Relaxed point defects in MgCd2O3 (P-3m1)

Each is one defect in a periodic cell, named by the atoms that it adds and removes. Nearby atoms may have rearranged, and its site needn't be the most stable one. Unless it was free, the lattice is the bulk crystal's, which may come from another functional.

One interstitial O atom (Cd18Mg9O28, charge -2), loosely relaxed in r2SCAN:
55
Lattice="-9.5908 0 0 -4.7954 -8.3059 0 -4.7954 2.7686 8.0012" pbc="T T T"
Mg -9.59 -5.538 0.008
Mg -9.583 0.027 0.087
O -4.793 -6.097 0.965
O -7.686 -1.087 1
O -1.908 -1.094 1.01
O -11.164 -6.439 1.108
O -8.015 -6.44 1.11
O -9.591 -3.702 1.117
O -6.41 -3.695 1.078
O -3.181 -3.697 1.077
O -4.796 -0.902 1.082
O -9.591 0.029 1.971
Cd -4.796 -4.629 2.548
Cd -12.712 -7.355 2.627
Cd -9.591 -7.394 2.556
Cd -6.471 -7.359 2.632
Cd -11.197 -4.604 2.558
Cd -7.985 -4.603 2.557
Cd -9.595 -1.888 2.638
Cd -6.387 -1.856 2.558
Cd -3.212 -1.86 2.562
O -12.754 -5.506 4.009
O -9.59 -5.541 4.002
O -6.429 -5.506 4.008
O -11.207 -2.821 4.013
O -7.976 -2.819 4.009
O -4.797 -2.78 3.983
O -6.342 0.007 4.012
O -3.252 0.006 4.016
O -9.596 -0.021 4.432
Cd -15.987 -3.702 5.419
Cd -12.786 -3.703 5.422
Cd -9.59 -3.694 5.45
Cd -14.389 -0.925 5.428
Cd -11.229 -0.95 5.438
Cd -7.954 -0.948 5.432
Cd -9.59 1.867 5.422
Cd -12.793 1.845 5.452
Cd -6.387 1.845 5.451
O -9.59 -1.842 6.815
O -11.187 0.913 6.821
O -7.992 0.914 6.822
O -17.572 -4.619 6.887
O -14.386 -4.606 6.872
O -11.198 -4.62 6.891
O -15.961 -1.868 6.877
O -12.812 -1.868 6.878
O -14.387 0.912 6.9
Mg -9.591 -0.009 7.946
Mg -11.173 -2.733 7.99
Mg -8.007 -2.73 7.988
Mg -12.751 0.011 7.999
Mg -6.431 0.01 7.999
Mg -11.166 2.729 7.989
Mg -8.011 2.728 7.993

One interstitial O atom (Cd18Mg9O28, charge -1, atomic moments summing to 0.9 μB), loosely relaxed in r2SCAN:
55
Lattice="-9.5908 0 0 -4.7954 -8.3059 0 -4.7954 2.7686 8.0012" pbc="T T T"
Mg -9.591 -5.576 0.012
Mg -11.211 -2.816 0.012
Mg -7.972 -2.816 0.012
Mg -6.408 -0.064 0.019
Mg -3.185 -0.063 0.018
O -4.798 -5.85 0.972
O -11.177 -6.472 1.122
O -8.005 -6.472 1.122
O -9.592 -3.729 1.116
O -6.428 -3.675 1.094
O -3.164 -3.674 1.094
O -7.841 -1.121 1.078
O -1.748 -1.118 1.075
O -4.795 -0.926 1.112
O -14.384 -7.717 1.643
Cd -9.592 -1.694 2.529
Cd -9.59 -7.397 2.566
Cd -11.181 -4.586 2.568
Cd -8.002 -4.586 2.568
Cd -6.381 -1.886 2.576
Cd -3.207 -1.883 2.575
Cd -4.796 -4.581 2.656
Cd -7.86 0.923 2.697
Cd -1.73 0.924 2.695
O -9.591 -5.56 4.006
O -12.752 -5.523 4.037
O -6.431 -5.523 4.037
O -14.386 -2.788 4.031
O -11.185 -2.786 3.994
O -7.995 -2.787 3.995
O -6.34 -0.031 4.03
O -3.25 -0.029 4.029
O -9.59 -0.045 4.2
Cd -16.005 -3.72 5.445
Cd -12.767 -3.72 5.443
Cd -9.59 -3.685 5.421
Cd -14.386 -0.966 5.445
Cd -7.973 -0.951 5.425
Cd -11.208 -0.95 5.424
Cd -12.794 1.83 5.438
Cd -9.592 1.829 5.434
Cd -6.388 1.83 5.438
O -9.591 -1.814 6.786
O -11.194 0.904 6.845
O -7.989 0.904 6.844
O -17.603 -4.652 6.907
O -11.171 -4.651 6.905
O -14.386 -4.638 6.881
O -15.972 -1.892 6.886
O -12.801 -1.891 6.884
O -14.386 0.859 6.873
Mg -14.391 2.625 7.921
Mg -17.542 -2.743 7.992
Mg -11.233 -2.742 7.99
Mg -9.591 -0.046 7.988

One interstitial Mg atom (Cd18Mg10O27, charge +2), loosely relaxed in r2SCAN:
55
Lattice="-9.5908 0 0 -4.7954 -8.3059 0 -4.7954 2.7686 8.0012" pbc="T T T"
O -7.963 -6.427 1.08
O -4.823 -6.427 1.079
O -9.555 -3.667 1.077
O -6.392 -3.684 1.124
O -3.229 -3.666 1.079
O -7.985 -0.953 1.078
O -4.797 -0.953 1.079
O -1.597 -0.913 1.151
O -11.189 -6.45 1.332
Cd -11.186 -4.226 2.431
Cd -8.326 0.734 2.435
Cd -4.463 0.736 2.436
Cd -6.395 -7.362 2.602
Cd -7.984 -4.607 2.576
Cd -4.801 -4.606 2.576
Cd -9.573 -1.851 2.602
Cd -3.213 -1.851 2.602
Cd -6.393 -1.849 2.575
Mg -11.191 -6.455 3.299
O -12.738 -5.57 3.968
O -9.642 -5.568 3.967
O -6.394 -5.54 3.992
O -7.994 -2.767 3.992
O -4.793 -2.767 3.993
O -6.394 0.064 3.96
O -11.189 -2.745 4.051
O -12.767 -0.015 4.052
O -9.611 -0.015 4.053
Cd -15.983 -3.694 5.423
Cd -12.796 -3.691 5.425
Cd -9.58 -3.69 5.426
Cd -14.388 -0.935 5.424
Cd -7.988 -0.935 5.425
Cd -12.778 1.85 5.425
Cd -9.597 1.851 5.426
Cd -11.188 -0.926 5.469
Cd -6.392 1.844 5.744
O -17.571 -4.615 6.901
O -14.395 -4.615 6.902
O -11.188 -4.597 6.906
O -15.983 -1.862 6.902
O -12.792 -1.855 6.873
O -9.583 -1.855 6.874
O -14.367 0.904 6.903
O -11.187 0.924 6.873
O -8.007 0.904 6.903
Mg -12.796 -5.53 7.974
Mg -9.579 -5.53 7.974
Mg -14.364 -2.755 7.99
Mg -8.01 -2.755 7.992
Mg -11.188 -2.742 7.99
Mg -12.764 -0.011 7.99
Mg -9.611 -0.011 7.991
Mg -6.392 -0.01 7.972
Mg -11.187 2.742 7.989

One interstitial Cd atom (Cd19Mg9O27, charge +2), loosely relaxed in r2SCAN:
55
Lattice="-9.5908 0 0 -4.7954 -8.3059 0 -4.7954 2.7686 8.0012" pbc="T T T"
O -11.184 -6.442 1.099
O -7.962 -6.417 1.067
O -4.821 -6.417 1.068
O -9.55 -3.67 1.069
O -6.392 -3.683 1.117
O -3.232 -3.669 1.069
O -7.98 -0.951 1.069
O -4.802 -0.953 1.068
O -1.595 -0.911 1.166
Cd -11.181 -4.158 2.408
Cd -8.409 0.693 2.406
Cd -4.385 0.7 2.406
Cd -6.398 -7.351 2.608
Cd -7.972 -4.598 2.575
Cd -4.815 -4.6 2.576
Cd -9.566 -1.865 2.609
Cd -6.394 -1.867 2.574
Cd -3.22 -1.856 2.609
Cd -11.195 -6.476 3.262
O -6.395 -5.548 3.981
O -8 -2.767 3.984
O -4.787 -2.766 3.983
O -12.878 -5.483 4.06
O -9.505 -5.482 4.052
O -11.19 -2.737 4.058
O -6.394 -0.118 4.063
O -12.76 -0.018 4.061
O -9.62 -0.021 4.063
Cd -15.984 -3.694 5.408
Cd -12.802 -3.667 5.445
Cd -9.573 -3.669 5.443
Cd -14.371 -0.953 5.445
Cd -8.004 -0.955 5.445
Cd -12.76 1.85 5.441
Cd -9.621 1.848 5.444
Cd -11.19 -0.925 5.475
Cd -6.388 1.849 5.8
O -17.578 -4.618 6.886
O -14.388 -4.618 6.889
O -11.187 -4.591 6.92
O -15.983 -1.857 6.889
O -12.783 -1.849 6.884
O -9.59 -1.849 6.883
O -14.363 0.905 6.918
O -11.189 0.918 6.882
O -8.01 0.904 6.921
Mg -15.984 -5.541 7.974
Mg -12.8 -5.525 7.958
Mg -9.573 -5.526 7.956
Mg -14.377 -2.761 7.974
Mg -7.996 -2.763 7.976
Mg -11.186 -2.738 7.992
Mg -12.762 -0.01 7.994
Mg -9.615 -0.011 7.993
Mg -6.39 -0.018 7.961

O in place of one Mg atom (Cd18Mg8O28, charge +2), loosely relaxed in r2SCAN:
54
Lattice="-9.5908 0 0 -4.7954 -8.3059 0 -4.7954 2.7686 8.0012" pbc="T T T"
Mg -4.803 -2.759 0.007
Mg -1.607 -2.737 0.014
Mg -3.228 -5.44 0.092
O -8.038 -0.782 0.86
O -11.226 -6.465 1.148
O -8.013 -6.452 1.12
O -9.596 -3.667 1.114
O -3.216 -3.684 1.149
O -6.442 -3.59 1.126
O -4.856 -0.929 1.149
O -1.717 -0.998 1.181
O -4.814 -6.223 1.259
Cd -6.355 -7.424 2.48
Cd -9.573 -7.368 2.599
Cd -12.79 -7.314 2.617
Cd -11.17 -4.602 2.604
Cd -7.998 -4.624 2.576
Cd -4.815 -4.55 2.629
Cd -9.645 -1.848 2.551
Cd -6.398 -1.842 2.613
Cd -3.211 -1.846 2.584
O -9.557 -0.011 3.927
O -15.991 -5.525 4.029
O -12.77 -5.516 4.015
O -11.189 -2.766 4
O -8.008 -2.768 3.999
O -4.8 -2.768 3.999
O -12.767 -0.021 3.983
O -6.399 -0.008 3.973
O -9.561 -5.526 4.067
Cd -15.986 -3.694 5.386
Cd -12.802 -3.69 5.414
Cd -9.644 -3.689 5.448
Cd -14.406 -0.988 5.368
Cd -11.167 -0.934 5.394
Cd -7.996 -0.911 5.423
Cd -12.788 1.776 5.377
Cd -9.571 1.831 5.399
Cd -6.357 1.89 5.518
O -14.405 0.687 6.741
O -11.306 -4.537 6.817
O -12.811 -1.849 6.849
O -11.219 0.924 6.845
O -14.445 -4.606 6.852
O -16.035 -1.953 6.872
O -9.593 -1.87 6.885
O -8.011 0.916 6.879
O -17.635 -4.776 7.131
Mg -12.819 -0.093 7.91
Mg -12.717 -5.537 7.999
Mg -14.393 -2.776 7.99
Mg -11.193 -2.8 7.986
O -13.709 2.761 7.999
Mg -11.002 2.768 7.999

O in place of one Mg atom (Cd18Mg8O28, charge -2), loosely relaxed in r2SCAN:
54
Lattice="-9.5908 0 0 -4.7954 -8.3059 0 -4.7954 2.7686 8.0012" pbc="T T T"
O -2.006 -1.148 0.861
O -11.14 -6.429 1.11
O -7.981 -6.444 1.108
O -9.575 -3.685 1.109
O -6.393 -3.68 1.094
O -3.164 -3.665 1.075
O -4.759 -0.903 1.075
O -4.734 -6.176 1.188
O -7.72 -0.995 1.193
O -10.332 -0.449 1.2
Cd -12.859 -7.416 2.436
Cd -9.586 -7.375 2.565
Cd -6.342 -7.265 2.594
Cd -11.183 -4.615 2.565
Cd -7.966 -4.603 2.565
Cd -4.76 -4.543 2.585
Cd -9.46 -1.865 2.605
Cd -6.308 -1.847 2.589
Cd -3.181 -1.836 2.584
O -3.148 0.029 3.948
O -12.75 -5.546 3.971
O -9.564 -5.523 3.991
O -6.399 -5.509 4.018
O -14.353 -2.754 3.991
O -7.965 -2.793 4.021
O -11.142 -2.746 3.951
O -9.558 0.014 4.035
O -6.375 0.036 3.977
Cd -15.942 -3.673 5.41
Cd -12.774 -3.668 5.362
Cd -14.351 -0.935 5.362
Cd -11.172 -0.915 5.406
Cd -7.966 -0.926 5.38
Cd -9.578 1.861 5.377
Cd -9.575 -3.753 5.516
Cd -12.83 1.889 5.516
Cd -6.353 1.869 5.49
O -17.424 -4.525 6.811
O -11.339 -4.52 6.767
O -9.584 -1.845 6.843
O -14.375 0.731 6.772
O -11.182 0.922 6.844
O -8.049 0.883 6.763
O -14.382 -4.606 6.866
O -15.968 -1.857 6.868
O -12.77 -1.847 6.861
Mg -12.839 -5.46 7.906
Mg -15.951 -0.08 7.909
Mg -15.993 -5.527 7.989
Mg -14.358 -2.75 7.976
Mg -11.138 -2.794 7.992
Mg -7.992 -2.783 7.991
Mg -9.574 0.008 7.968
Mg -12.784 0.065 7.997

O in place of one Mg atom (Cd18Mg8O28, charge +1, atomic moments summing to 0.9 μB), loosely relaxed in r2SCAN:
54
Lattice="-9.5908 0 0 -4.7954 -8.3059 0 -4.7954 2.7686 8.0012" pbc="T T T"
Mg -4.804 -2.761 0.006
Mg -1.601 -2.729 0.015
O -8.905 -0.002 0
Mg -3.229 -5.446 0.09
O -8.03 -0.789 0.865
O -11.207 -6.464 1.146
O -8.007 -6.452 1.119
O -9.596 -3.669 1.115
O -3.208 -3.679 1.132
O -6.453 -3.581 1.134
O -4.849 -0.93 1.143
O -1.711 -0.999 1.189
O -4.813 -6.22 1.252
Cd -6.351 -7.416 2.484
Cd -9.578 -7.368 2.597
Cd -12.799 -7.308 2.605
Cd -11.181 -4.604 2.603
Cd -8 -4.624 2.576
Cd -4.814 -4.549 2.636
Cd -3.214 -1.85 2.587
Cd -9.65 -1.842 2.551
Cd -6.394 -1.849 2.614
O -9.565 -0.009 3.941
O -12.771 -5.531 4.025
O -6.42 -5.517 4.048
O -11.188 -2.767 3.999
O -8.022 -2.768 3.999
O -4.803 -2.768 3.999
O -6.419 -0.019 3.951
O -3.179 -0.006 3.973
O -9.568 -5.527 4.054
Cd -15.984 -3.688 5.384
Cd -12.804 -3.686 5.411
Cd -9.65 -3.695 5.446
Cd -14.403 -0.988 5.362
Cd -11.179 -0.932 5.394
Cd -7.998 -0.913 5.422
Cd -12.798 1.771 5.391
Cd -9.576 1.832 5.4
Cd -6.351 1.879 5.513
O -14.402 0.685 6.747
O -11.302 -4.538 6.809
O -14.439 -4.606 6.856
O -16.043 -1.96 6.865
O -12.8 -1.857 6.865
O -9.595 -1.868 6.884
O -11.203 0.926 6.851
O -8.006 0.915 6.878
O -17.624 -4.758 7.13
Mg -12.818 -0.09 7.909
Mg -14.393 -2.775 7.992
Mg -11.191 -2.809 7.982
Mg -11.002 2.769 8
Mg -7.903 2.769 7.999

O in place of one Mg atom (Cd18Mg8O28, charge -1, atomic moments summing to 0.9 μB), loosely relaxed in r2SCAN:
54
Lattice="-9.5908 0 0 -4.7954 -8.3059 0 -4.7954 2.7686 8.0012" pbc="T T T"
O -1.925 -1.114 0.773
O -7.982 -6.452 1.121
O -11.147 -6.427 1.122
O -9.576 -3.674 1.121
O -6.38 -3.688 1.101
O -3.136 -3.622 1.088
O -4.721 -0.893 1.091
O -10.382 -0.456 1.117
O -4.755 -6.219 1.188
O -7.754 -1.01 1.212
Cd -12.826 -7.404 2.457
Cd -9.6 -7.368 2.591
Cd -6.362 -7.215 2.616
Cd -11.177 -4.617 2.586
Cd -7.968 -4.595 2.58
Cd -4.756 -4.556 2.582
Cd -9.416 -1.88 2.612
Cd -6.31 -1.847 2.598
Cd -3.205 -1.845 2.586
O -11.137 -2.715 3.905
O -9.589 0.002 3.945
O -3.136 0.018 3.919
O -15.986 -5.499 4.041
O -12.758 -5.546 3.978
O -9.56 -5.521 4.008
O -14.349 -2.755 3.992
O -7.963 -2.791 4.041
O -6.388 0.032 3.995
Cd -15.951 -3.676 5.418
Cd -12.767 -3.664 5.355
Cd -14.348 -0.932 5.362
Cd -11.175 -0.919 5.389
Cd -7.975 -0.917 5.376
Cd -9.574 1.855 5.373
Cd -9.578 -3.754 5.529
Cd -12.838 1.884 5.534
Cd -6.343 1.872 5.494
O -17.439 -4.54 6.827
O -11.345 -4.525 6.786
O -9.575 -1.828 6.841
O -14.377 0.723 6.79
O -11.164 0.914 6.843
O -8.029 0.903 6.793
O -14.399 -4.602 6.86
O -15.975 -1.875 6.863
O -12.761 -1.845 6.867
Mg -12.893 -5.411 7.886
Mg -15.922 -0.15 7.883
Mg -16.017 -5.531 7.992
Mg -17.591 -2.806 7.987
Mg -14.362 -2.757 7.974
Mg -11.144 -2.785 7.991
Mg -12.774 0.046 7.993
Mg -9.574 0.01 7.976

O in place of one Cd atom (Cd17Mg9O28, charge +2), loosely relaxed in r2SCAN:
54
Lattice="-9.5908 0 0 -4.7954 -8.3059 0 -4.7954 2.7686 8.0012" pbc="T T T"
Mg -11.154 -2.788 0.01
O -7.99 -6.452 1.117
O -4.792 -6.464 1.125
O -9.563 -3.703 1.112
O -6.389 -3.684 1.115
O -8.013 -0.942 1.148
O -4.805 -0.912 1.139
O -11.187 -6.409 1.153
O -3.162 -3.736 1.189
O -1.541 -0.918 1.195
Cd -12.715 -7.428 2.443
Cd -6.425 -7.34 2.537
Cd -4.843 -4.598 2.536
Cd -9.576 -7.384 2.577
Cd -11.168 -4.587 2.563
Cd -8.049 -4.579 2.555
Cd -9.605 -1.873 2.557
Cd -6.388 -1.856 2.586
Cd -3.205 -1.841 2.581
O -6.538 -5.439 3.854
O -9.697 -5.534 3.989
O -14.37 -2.807 3.999
O -11.206 -2.775 4.029
O -8.058 -2.662 3.997
O -12.735 0.004 4.002
O -6.418 0.028 4.009
O -13.159 -5.85 4.217
O -9.511 0.468 4.216
O -14.164 -6.59 4.892
Cd -15.928 -3.776 5.427
Cd -9.571 -3.703 5.424
Cd -14.361 -0.934 5.422
Cd -12.686 1.841 5.421
Cd -12.821 -3.713 5.477
Cd -11.19 -0.891 5.474
Cd -7.948 -0.91 5.498
Cd -6.388 1.793 5.487
O -11.202 -4.671 6.86
O -17.574 -4.631 6.875
O -14.38 -4.548 6.94
O -15.964 -1.864 6.874
O -12.775 -1.864 6.875
O -9.587 -1.834 6.873
O -14.376 0.9 6.879
O -11.259 0.867 6.928
O -7.907 0.854 6.987
Mg -9.608 0.065 7.927
Mg -11.118 2.712 7.897
Mg -8.052 2.733 7.934
Mg -17.559 -2.773 7.989
Mg -14.378 -2.771 7.989
Mg -11.2 -2.761 7.99
Mg -12.78 -0.008 7.987
Mg -14.372 2.741 7.984

O in place of one Cd atom (Cd17Mg9O28, charge -2), loosely relaxed in r2SCAN:
54
Lattice="-9.5908 0 0 -4.7954 -8.3059 0 -4.7954 2.7686 8.0012" pbc="T T T"
Mg -6.383 -5.52 0.002
Mg -11.184 -2.742 0.016
Mg -7.998 -2.741 0.018
Mg -9.59 -0.001 0.01
O -11.159 -6.43 1.099
O -8.02 -6.431 1.102
O -4.795 -6.427 1.072
O -9.591 -3.689 1.108
O -4.796 -0.891 1.142
O -6.402 -3.688 1.155
O -3.191 -3.688 1.153
O -8.009 -0.911 1.152
O -1.584 -0.911 1.151
Cd -12.685 -7.283 2.514
Cd -6.492 -7.285 2.518
Cd -9.59 -7.364 2.604
Cd -4.795 -4.655 2.622
Cd -11.152 -4.57 2.59
Cd -8.029 -4.571 2.591
Cd -9.593 -1.901 2.568
Cd -6.405 -1.844 2.584
Cd -3.189 -1.844 2.583
O -9.584 0.083 3.468
O -12.678 -5.457 3.899
O -6.502 -5.455 3.899
O -4.796 -2.744 4.004
O -6.387 -0.008 3.997
O -3.205 -0.009 3.995
O -9.589 -5.557 4.057
O -11.178 -2.718 4.063
O -8.005 -2.716 4.065
O -9.607 0.459 4.903
Cd -15.928 -3.786 5.421
Cd -12.847 -3.792 5.421
Cd -14.387 -0.905 5.432
Cd -12.636 1.827 5.433
Cd -6.535 1.83 5.433
Cd -9.59 -3.708 5.455
Cd -11.233 -0.901 5.506
Cd -7.959 -0.889 5.502
O -17.573 -4.615 6.895
O -11.197 -4.614 6.896
O -14.386 -4.548 6.929
O -15.973 -1.858 6.891
O -12.801 -1.859 6.894
O -9.591 -1.861 6.919
O -14.385 0.925 6.877
O -11.295 0.898 7.022
O -7.886 0.899 7.018
Mg -9.593 0.071 7.935
Mg -11.138 2.737 7.938
Mg -8.041 2.737 7.939
Mg -14.386 -2.785 7.979
Mg -8.003 -2.749 7.999

O in place of one Cd atom (Cd17Mg9O28, charge -4), loosely relaxed in r2SCAN:
54
Lattice="-9.5908 0 0 -4.7954 -8.3059 0 -4.7954 2.7686 8.0012" pbc="T T T"
Mg -6.375 -5.538 0.036
Mg -8.034 -2.795 0.011
Mg -4.758 -2.82 0.007
Mg -9.53 -0.017 0.003
O -4.733 -6.493 1.103
O -9.64 -3.662 1.059
O -3.164 -3.68 1.132
O -4.747 -0.934 1.095
O -1.584 -0.924 1.132
O -7.932 -6.495 1.153
O -11.155 -6.336 1.184
O -6.319 -3.74 1.165
O -8.076 -1.006 1.193
Cd -8.169 -4.521 2.441
Cd -9.574 -7.374 2.523
Cd -6.395 -1.886 2.53
Cd -12.762 -7.392 2.568
Cd -14.366 -4.668 2.624
Cd -11.19 -4.576 2.626
Cd -9.616 -1.859 2.628
Cd -3.173 -1.841 2.587
Cd -15.921 -7.316 2.68
O -6.644 -5.335 3.467
O -12.702 -5.499 3.911
O -9.554 -0.089 3.904
O -4.763 -2.734 3.979
O -6.357 -0.021 3.954
O -3.215 -0.036 3.974
O -9.643 -5.575 4.078
O -11.194 -2.744 4.101
O -7.974 -2.73 4.083
Cd -17.484 -6.445 5.343
Cd -15.881 -3.93 5.315
Cd -14.368 -0.948 5.418
Cd -8.019 -0.847 5.421
Cd -6.518 1.828 5.419
Cd -12.845 -3.796 5.455
Cd -9.544 -3.708 5.466
Cd -11.098 -0.718 5.466
O -15.414 -6.039 5.585
O -15.968 -1.865 6.847
O -14.372 0.912 6.847
O -17.585 -4.617 6.949
O -11.131 -4.636 6.904
O -12.781 -1.852 6.905
O -9.537 -1.895 6.911
O -7.889 0.855 6.946
O -14.181 -4.426 7.084
O -11.238 0.594 7.187
Mg -10.861 2.546 7.517
Mg -12.742 -5.529 7.99
Mg -17.521 -2.822 7.986
Mg -14.393 -2.744 7.985
Mg -6.396 0.005 7.979

O in place of one Cd atom (Cd17Mg9O28, charge +1, atomic moments summing to 0.9 μB), loosely relaxed in r2SCAN:
54
Lattice="-9.5908 0 0 -4.7954 -8.3059 0 -4.7954 2.7686 8.0012" pbc="T T T"
Mg -11.152 -2.792 0.009
O -4.785 -6.467 1.134
O -11.187 -6.421 1.147
O -7.997 -6.449 1.117
O -9.578 -3.692 1.107
O -6.395 -3.684 1.115
O -8.013 -0.935 1.147
O -4.793 -0.919 1.128
O -3.171 -3.747 1.201
O -1.535 -0.914 1.201
Cd -12.707 -7.427 2.447
Cd -6.435 -7.335 2.536
Cd -4.855 -4.602 2.537
Cd -9.574 -7.383 2.58
Cd -11.168 -4.589 2.561
Cd -8.062 -4.573 2.55
Cd -9.604 -1.87 2.559
Cd -6.385 -1.861 2.581
Cd -3.205 -1.843 2.578
O -6.548 -5.445 3.861
O -9.718 -5.535 4.003
O -14.365 -2.81 4.001
O -11.207 -2.765 4.035
O -8.064 -2.653 4.002
O -12.74 -0.002 3.995
O -6.411 0.013 3.993
O -13.144 -5.848 4.212
O -9.511 0.463 4.202
O -14.162 -6.592 4.886
Cd -15.926 -3.782 5.425
Cd -9.576 -3.702 5.43
Cd -14.367 -0.934 5.419
Cd -12.684 1.836 5.42
Cd -12.819 -3.717 5.48
Cd -11.189 -0.886 5.479
Cd -7.944 -0.902 5.499
Cd -6.388 1.788 5.498
O -17.576 -4.627 6.877
O -11.198 -4.648 6.875
O -14.378 -4.55 6.928
O -15.966 -1.873 6.875
O -12.782 -1.859 6.879
O -9.582 -1.836 6.874
O -14.363 0.905 6.878
O -11.256 0.875 6.922
O -7.887 0.85 6.99
Mg -9.606 0.064 7.929
Mg -11.111 2.714 7.894
Mg -8.052 2.737 7.929
Mg -17.562 -2.777 7.988
Mg -14.382 -2.781 7.984
Mg -11.2 -2.76 7.992
Mg -12.776 -0.002 7.984
Mg -14.37 2.748 7.987

O in place of one Cd atom (Cd17Mg9O28, charge -1, atomic moments summing to 0.9 μB), loosely relaxed in r2SCAN:
54
Lattice="-9.5908 0 0 -4.7954 -8.3059 0 -4.7954 2.7686 8.0012" pbc="T T T"
Mg -11.169 -2.759 0.014
Mg -8.012 -2.76 0.015
O -11.158 -6.44 1.093
O -8.024 -6.436 1.094
O -4.795 -6.449 1.089
O -9.59 -3.673 1.118
O -6.393 -3.687 1.138
O -3.195 -3.688 1.137
O -4.795 -0.907 1.124
O -8.023 -0.9 1.173
O -1.568 -0.902 1.173
Cd -12.688 -7.285 2.5
Cd -6.496 -7.287 2.5
Cd -9.592 -7.372 2.596
Cd -4.795 -4.653 2.626
Cd -11.154 -4.567 2.579
Cd -8.026 -4.568 2.582
Cd -9.592 -1.873 2.582
Cd -6.4 -1.856 2.583
Cd -3.192 -1.856 2.583
O -9.594 0.188 3.732
O -12.688 -5.483 3.888
O -6.493 -5.487 3.891
O -9.592 -5.557 4.026
O -8.014 -2.693 4.049
O -4.797 -2.744 4.004
O -12.759 -0.008 3.997
O -6.424 -0.008 3.996
O -11.169 -2.689 4.05
O -9.589 0.658 5.031
Cd -15.921 -3.808 5.406
Cd -12.851 -3.805 5.406
Cd -9.592 -3.715 5.422
Cd -14.386 -0.91 5.422
Cd -12.673 1.84 5.415
Cd -6.512 1.841 5.413
Cd -11.254 -0.927 5.525
Cd -7.928 -0.929 5.525
O -17.578 -4.623 6.881
O -14.387 -4.566 6.922
O -11.196 -4.622 6.882
O -15.962 -1.873 6.89
O -12.81 -1.871 6.891
O -9.59 -1.857 6.88
O -14.387 0.919 6.872
O -11.293 0.876 6.989
O -7.889 0.875 6.987
Mg -15.923 -5.561 7.919
Mg -12.851 -5.562 7.917
Mg -14.386 -2.794 7.977
Mg -11.187 -2.761 7.994
Mg -7.993 -2.763 7.993
Mg -9.59 0.042 7.955
Mg -4.795 2.764 7.989

O in place of one Cd atom (Cd17Mg9O28, charge -3, atomic moments summing to 0.9 μB), loosely relaxed in r2SCAN:
54
Lattice="-9.5908 0 0 -4.7954 -8.3059 0 -4.7954 2.7686 8.0012" pbc="T T T"
Mg -14.346 -8.299 0.001
Mg -6.372 -5.518 0.012
Mg -8.027 -2.816 0.024
Mg -4.698 -2.801 0.011
O -7.965 -6.467 1.127
O -4.747 -6.475 1.085
O -11.161 -6.396 1.142
O -9.609 -3.666 1.09
O -3.158 -3.674 1.125
O -8.005 -0.941 1.14
O -4.727 -0.915 1.118
O -1.567 -0.901 1.129
O -6.358 -3.77 1.201
Cd -9.584 -7.379 2.527
Cd -8.092 -4.562 2.513
Cd -6.384 -1.879 2.542
Cd -12.761 -7.37 2.571
Cd -14.338 -4.644 2.588
Cd -11.182 -4.573 2.589
Cd -9.576 -1.856 2.592
Cd -3.151 -1.826 2.595
Cd -15.919 -7.33 2.653
O -6.519 -5.372 3.63
O -12.706 -5.477 3.913
O -9.515 -0.092 3.874
O -9.658 -5.537 4.026
O -14.357 -2.748 3.983
O -6.347 -0.011 3.97
O -3.21 -0.014 3.971
O -7.956 -2.761 4.058
O -11.175 -2.71 4.067
Cd -8.078 -6.437 5.336
Cd -15.866 -3.961 5.359
Cd -12.793 -3.731 5.427
Cd -9.57 -3.657 5.442
Cd -14.37 -0.961 5.417
Cd -7.997 -0.866 5.411
Cd -6.55 1.837 5.409
Cd -11.067 -0.636 5.453
O -10.777 1.882 5.693
O -17.571 -4.604 6.894
O -11.151 -4.625 6.882
O -15.96 -1.85 6.86
O -9.532 -1.87 6.898
O -12.774 -1.846 6.886
O -14.366 0.916 6.864
O -7.884 0.863 6.948
O -14.284 -4.464 6.966
O -11.186 0.601 7.274
Mg -11.02 2.582 7.695
Mg -12.78 -5.537 7.957
Mg -17.518 -2.808 7.966
Mg -14.38 -2.769 7.976
Mg -6.375 0.008 7.976

Mg in place of one O atom (Cd18Mg10O26, charge +2), loosely relaxed in r2SCAN:
54
Lattice="-9.5908 0 0 -4.7954 -8.3059 0 -4.7954 2.7686 8.0012" pbc="T T T"
Mg -9.591 -5.522 0.007
Mg -6.819 -5.278 0
Mg -11.179 -2.779 0.016
Mg -8.003 -2.778 0.016
Mg -9.591 -0.524 0.001
Mg -4.794 -6.482 0.15
Mg -4.795 -2.771 0.066
Mg -6.396 0.002 0.066
Mg -3.196 0.001 0.066
O -11.153 -6.402 1.15
O -9.59 -3.682 1.145
O -4.796 -0.918 1.126
O -8.03 -6.404 1.15
O -6.459 -3.677 1.158
O -3.13 -3.677 1.155
O -8.017 -0.973 1.159
O -1.574 -0.975 1.156
Cd -9.592 -7.363 2.585
Cd -12.874 -7.328 2.577
Cd -6.307 -7.329 2.575
Cd -4.795 -4.714 2.574
Cd -6.403 -1.848 2.591
Cd -3.188 -1.849 2.59
Cd -11.169 -4.601 2.67
Cd -8.013 -4.601 2.67
Cd -9.591 -1.859 2.678
O -4.795 -2.827 3.927
O -6.441 0.034 3.923
O -3.15 0.034 3.921
O -16.018 -5.52 4.094
O -12.755 -5.52 4.093
O -9.591 -5.541 4.097
O -11.191 -2.762 4.101
O -7.99 -2.762 4.101
O -9.591 -0.036 4.115
Cd -4.795 -0.925 5.267
Cd -15.954 -3.699 5.419
Cd -12.817 -3.699 5.42
Cd -9.59 -3.69 5.422
Cd -11.212 -0.891 5.416
Cd -7.97 -0.891 5.416
Cd -12.77 1.822 5.422
Cd -6.411 1.823 5.422
Cd -9.591 1.842 5.477
O -15.889 -1.797 6.793
O -12.882 -1.797 6.796
O -14.386 0.795 6.798
O -14.386 -4.597 6.903
O -11.216 0.899 6.909
O -7.966 0.899 6.908
O -17.719 -4.556 7.164
O -11.052 -4.555 7.166
O -9.591 -2.022 7.192
Mg -17.156 -2.507 7.999
